Relaxed crystal structures

BiSbO3 (Pna21), relaxed in r2SCAN:
{"group": "Pna2_1", "cell": {"a": 5.543, "b": 12.658, "c": 5.057}, "sites": [["Bi", "4a", 0.9343, 0.1254, 0.015], ["Sb", "4a", 0.9216, 0.372, 0.4301], ["O", "4a", 0.761, 0.2599, 0.2075], ["O", "4a", 0.5958, 0.0566, 0.1441], ["O", "4a", 0.6024, 0.4416, 0.3552]]}

BiSbO3 (Imma), relaxed in r2SCAN:
{"group": "Imma", "cell": {"a": 7.868, "b": 8.183, "c": 11.135}, "sites": [["Bi", "8h", 0, 0.4822, 0.2503], ["Sb", "8i", 0.2331, 0.25, 0.0122], ["O", "4e", 0, 0.25, 0.3294], ["O", "4e", 0, 0.25, 0.9414], ["O", "16j", 0.1965, 0.4321, 0.1253]]}

BiAs3O6 (P4332), relaxed in r2SCAN:
{"group": "P4_332", "cell": {"a": 11.112}, "sites": [["Bi", "8c", 0.879, 0.879, 0.879], ["As", "24e", 0.1048, 0.8942, 0.1002], ["O", "24e", 0.0119, 0.8101, 0.9995], ["O", "24e", 0.1691, -0.0023, 0.9939]]}

BiAs3O6 (P4332), relaxed in PBEsol:
{"group": "P4_332", "cell": {"a": 10.975}, "sites": [["Bi", "8c", 0.8767, 0.8767, 0.8767], ["As", "24e", 0.1063, 0.8921, 0.102], ["O", "24e", 0.0115, 0.8051, 0.9999], ["O", "24e", 0.1725, 0.9973, 0.9939]]}

BiAsO3 (P21212), relaxed in r2SCAN:
{"group": "P2_12_12", "cell": {"a": 4.935, "b": 12.763, "c": 5.37}, "sites": [["Bi", "4c", 0.7861, 0.8724, 0.9127], ["As", "4c", 0.1753, 0.8867, 0.4133], ["O", "2a", 0, 0, 0.7577], ["O", "2a", 0, 0, 0.2669], ["O", "4c", 0.9083, 0.8171, 0.5549], ["O", "4c", 0.1417, 0.8196, 0.1121]]}

BiAsO3 (Pna21), relaxed in r2SCAN:
{"group": "Pna2_1", "cell": {"a": 5.411, "b": 12.898, "c": 4.902}, "sites": [["Bi", "4a", 0.9216, 0.122, 0.015], ["As", "4a", 0.901, 0.3628, 0.4115], ["O", "4a", 0.7762, 0.2709, 0.1749], ["O", "4a", 0.592, 0.0636, 0.1974], ["O", "4a", 0.6158, 0.4359, 0.3726]]}

BiAsO3 (P21/c), relaxed in r2SCAN:
{"group": "P2_1/n", "cell": {"a": 5.451, "b": 4.85, "c": 26.056, "beta": 88.32}, "sites": [["Bi", "4e", 0.6789, 0.7723, 0.1888], ["Bi", "4e", 0.1983, 0.8791, 0.0565], ["As", "4e", 0.6584, 0.2504, 0.0841], ["As", "4e", 0.1594, 0.1755, 0.1835], ["O", "4e", 0.5486, -0.0519, 0.1153], ["O", "4e", 0.0431, -0.0484, 0.1353], ["O", "4e", 0.3435, -0.0535, 0.2178], ["O", "4e", 0.8636, 0.1042, 0.0372], ["O", "4e", 0.3941, 0.2624, 0.0456], ["O", "4e", 0.8702, 0.1286, 0.2192]]}

BiAs3O6 (P212121), relaxed in r2SCAN:
{"group": "P2_12_12_1", "cell": {"a": 4.88, "b": 12.617, "c": 10.649}, "sites": [["Bi", "4a", 0.0563, 0.8864, 0.9554], ["As", "4a", 0.4103, 0.8748, 0.2152], ["As", "4a", 0.0848, 0.8688, 0.4698], ["As", "4a", 0.485, 0.8972, 0.7031], ["O", "4a", 0.3393, 0.7976, 0.0775], ["O", "4a", 0.194, 0.8073, 0.3238], ["O", "4a", 0.4205, 0.8574, 0.5432], ["O", "4a", 0.2079, 0.8337, 0.7768], ["O", "4a", 0.3915, 0.9971, 0.9237], ["O", "4a", 0.1574, -0.0297, 0.1647]]}

BiAs3O6 (P-1), relaxed in r2SCAN:
{"group": "P-1", "cell": {"a": 4.567, "b": 13, "c": 6.781, "alpha": 88.98, "beta": 126.52, "gamma": 91.15}, "sites": [["Bi", "2i", 0.1985, 0.1413, 0.1821], ["As", "2i", 0.136, 0.3434, 0.6303], ["As", "2i", 0.2717, 0.0922, 0.7403], ["As", "2i", 0.2974, 0.403, 0.2406], ["O", "2i", 0.9602, 0.0854, 0.8145], ["O", "2i", 1.0106, 0.3955, 0.3415], ["O", "2i", 0.123, 0.2081, 0.5525], ["O", "2i", 0.1392, 0.2936, 0.0566], ["O", "2i", 0.6262, 0.136, 0.0384], ["O", "2i", 0.6741, 0.3475, 0.5288]]}

BiAs3O6 (Pc), relaxed in r2SCAN:
{"group": "Pc", "cell": {"a": 4.553, "b": 13.178, "c": 6.738, "beta": 126.92}, "sites": [["Bi", "2a", 0.1814, 0.8991, 0.1676], ["As", "2a", 0.2513, 0.838, 0.7255], ["As", "2a", 0.828, 0.4014, 0.3433], ["As", "2a", 0.6811, 0.3539, 0.7421], ["O", "2a", 0.9391, 0.8413, 0.7996], ["O", "2a", 0.1086, 0.9501, 0.5372], ["O", "2a", 0.608, 0.8893, 0.023], ["O", "2a", 0.9662, 0.3532, 0.6411], ["O", "2a", 0.2924, 0.3973, 0.444], ["O", "2a", 0.832, 0.5328, 0.4201]]}
